Relaxed surfaces of LiMnAs (F-43m)

Miller indices refer to the conventional cell with roughly a = 6.0 Å. A slab's termination, or an adsorbate's site, needn't be the most stable one. Unless it was free, the lattice is the bulk crystal's, which may come from another functional.

A (111) slab (12 As, 12 Li and 12 Mn atoms), relaxed in r2SCAN+rVV10 with the first 12 atoms held:
36
Lattice="7.3239 0 0 0 8.4457 0 0 0 22.9056" pbc="T T F"
Mn 0.019 0 10.59
Mn 3.681 2.111 10.59
Mn 0.019 4.223 10.59
Mn 3.681 6.334 10.59
As 4.904 0 11.453
As 1.242 2.111 11.453
As 4.904 4.223 11.453
As 1.242 6.334 11.453
Li 2.464 0 12.315
Li 6.126 2.111 12.315
Li 2.464 4.223 12.315
Li 6.126 6.334 12.315
Mn 2.464 0.006 7.374
Mn 6.126 2.106 7.374
Mn 2.464 4.229 7.374
Mn 6.126 6.329 7.374
As 3.686 2.119 7.879
As 0.024 4.216 7.879
As 3.686 6.341 7.879
As 0.024 8.439 7.879
Li 1.244 2.113 8.935
Li 4.906 4.221 8.935
Li 1.244 6.336 8.935
Li 4.906 8.444 8.935
Mn 4.905 0.012 14.117
Mn 1.244 2.099 14.117
Mn 4.905 4.235 14.117
Mn 1.244 6.322 14.117
As 2.458 0.005 14.893
As 6.12 2.106 14.893
As 2.458 4.228 14.893
As 6.12 6.329 14.893
Li 3.68 2.119 15.758
Li 0.018 4.215 15.758
Li 3.68 6.342 15.758
Li 0.018 8.438 15.758

A (110) slab (12 As, 12 Li and 12 Mn atoms), relaxed in r2SCAN+rVV10:
36
Lattice="7.3239 0 0 2.4542 6.9005 0 0 0 24.8372" pbc="T T F"
Li 6.15 1.744 6.957
Li 3.715 5.194 6.957
As 3.677 2.585 7.08
As 8.566 6.035 7.08
Mn 3.911 0.183 7.525
Mn 1.476 3.633 7.525
As 7.273 2.55 9.219
Mn 4.815 3.392 9.209
As 4.838 6 9.219
Mn 9.704 6.842 9.209
Li 2.383 1.684 9.295
Li 7.272 5.134 9.295
Li 6.068 1.703 11.354
As 3.627 2.567 11.382
Mn 8.513 3.429 11.355
Li 3.633 5.153 11.354
As 8.516 6.017 11.382
Mn 6.079 6.879 11.355
Li 2.406 1.703 13.483
As 7.289 2.567 13.455
Mn 4.852 3.429 13.482
Li 7.295 5.153 13.483
As 4.854 6.017 13.455
Mn 9.741 6.879 13.482
Li 6.045 1.684 15.542
Li 3.61 5.134 15.542
As 3.611 2.55 15.619
Mn 8.477 3.392 15.628
As 8.5 6 15.619
Mn 6.042 6.842 15.628
Mn 0.249 0.183 17.312
Mn 5.138 3.633 17.312
As 7.339 2.585 17.757
As 4.904 6.035 17.757
Li 2.488 1.744 17.88
Li 7.377 5.194 17.88

A (331) slab (32 As, 32 Li and 32 Mn atoms), relaxed in r2SCAN+rVV10 with the first 36 atoms held:
96
Lattice="8.4457 0 0 0 18.4416 0 0 0 25.9269" pbc="T T F"
Mn 2.111 7.287 11.251
Mn 6.334 7.287 11.251
Mn 0 16.508 11.251
Mn 4.223 16.508 11.251
As 0 8.743 11.593
As 4.223 8.743 11.593
As 2.111 17.964 11.593
As 6.334 17.964 11.593
Li 0 0.978 11.936
Li 4.223 0.978 11.936
Li 2.111 10.199 11.936
Li 6.334 10.199 11.936
Mn 0 3.891 12.621
Mn 4.223 3.891 12.621
Mn 2.111 13.112 12.621
Mn 6.334 13.112 12.621
As 2.111 5.347 12.963
As 6.334 5.347 12.963
As 0 14.568 12.963
As 4.223 14.568 12.963
Li 0 6.803 13.306
Li 4.223 6.803 13.306
Li 2.111 16.024 13.306
Li 6.334 16.024 13.306
Mn 2.111 0.495 13.991
Mn 6.334 0.495 13.991
Mn 0 9.716 13.991
Mn 4.223 9.716 13.991
As 0 1.951 14.334
As 4.223 1.951 14.334
As 2.111 11.172 14.334
As 6.334 11.172 14.334
Li 2.111 3.407 14.676
Li 6.334 3.407 14.676
Li 0 12.628 14.676
Li 4.223 12.628 14.676
As 2.101 0.543 7.405
As 6.324 0.543 7.405
Mn 0.005 17.688 7.387
Mn 4.228 17.688 7.387
Li 4.211 2.051 7.676
Li 8.434 2.051 7.676
Mn 2.125 14.23 8.735
Mn 6.348 14.23 8.735
As 2.102 6.403 8.842
As 6.325 6.403 8.842
As 0.015 15.546 8.766
As 4.238 15.546 8.766
Mn 0.004 5.116 8.959
Mn 4.227 5.116 8.959
Li 4.214 7.864 9.085
Li 8.437 7.864 9.085
Li 2.115 17.077 9.197
Li 6.338 17.077 9.197
Mn 2.104 1.448 9.812
Mn 6.327 1.448 9.812
As 2.109 12.157 10.144
As 6.332 12.157 10.144
As 4.222 2.904 10.163
As 8.445 2.904 10.163
Mn 0 10.846 10.273
Mn 4.223 10.846 10.273
Li 2.11 4.352 10.614
Li 6.333 4.352 10.614
Li 0.007 13.672 10.6
Li 4.23 13.672 10.6
Mn 2.131 6.345 15.371
Mn 6.353 6.345 15.371
Mn 4.214 15.525 15.423
Mn 8.437 15.525 15.423
As -0.001 7.814 15.665
As 4.222 7.814 15.665
As 2.109 16.986 15.745
As 6.332 16.986 15.745
Li 4.219 0.05 16.035
Li 8.442 0.05 16.035
Li 2.108 9.156 16.068
Li 6.331 9.156 16.068
Mn 2.113 12.549 16.478
Mn 6.336 12.549 16.478
Mn 4.211 2.996 16.761
Mn 8.434 2.996 16.761
As 2.122 4.436 17.06
As 6.345 4.436 17.06
As 4.21 13.638 17.145
As 8.433 13.638 17.145
Li 0.013 5.874 17.399
Li 4.236 5.874 17.399
Li 2.098 15.127 17.615
Li 6.321 15.127 17.615
Mn 2.11 0.033 17.839
Mn 6.333 0.033 17.839
As 4.208 1.1 18.501
As 8.431 1.1 18.501
Li 2.099 2.656 18.899
Li 6.322 2.656 18.899

A (210) slab (16 As, 16 Li and 16 Mn atoms), relaxed in r2SCAN+rVV10:
48
Lattice="5.972 0 0 0 13.375 0 0 0 24.9673" pbc="T T F"
Li 4.832 3.353 6.745
As 1.287 2.45 7.158
Li 2.798 0.206 7.526
Li 1.419 5.148 8.046
Mn 0.194 0.468 8.183
As 1.2 11.588 8.251
As 4.217 5.035 8.637
Mn 2.721 2.849 9.164
Li 5.715 2.973 9.241
Mn 0.505 9.607 9.545
Mn 3.964 7.401 9.569
As 4.177 0.778 9.705
As 1.342 7.32 9.991
Mn 2.699 12.015 10.202
Li 5.624 12.107 10.291
Li 2.737 5.285 10.733
Mn 5.739 5.426 10.651
As 4.228 9.874 10.866
As 1.218 3.394 11.258
Li 2.706 1.344 11.722
Mn 5.693 1.356 11.703
Li 5.781 7.993 12.015
Mn 2.706 8.083 12.076
As 1.243 12.657 12.311
As 4.229 6.083 12.656
Mn 5.692 10.657 12.892
Li 2.795 10.747 12.952
Li 5.692 4.02 13.246
Mn 2.707 4.009 13.265
As 4.204 1.971 13.709
As 1.242 8.866 14.101
Li 5.723 0.08 14.234
Mn 2.753 13.314 14.317
Li 2.638 6.632 14.676
Mn 5.685 6.725 14.766
As 4.328 11.42 14.976
As 1.191 4.587 15.262
Mn 3.491 9.133 15.422
Mn 0.978 11.339 15.398
Li 2.729 2.391 15.727
Mn 5.707 2.515 15.804
As 1.231 0.33 16.331
As 4.186 7.151 16.716
Mn 3.18 4.897 16.784
Li 4.405 0.217 16.921
Li 5.784 5.158 17.441
As 4.273 2.915 17.809
Li 1.846 2.011 18.223
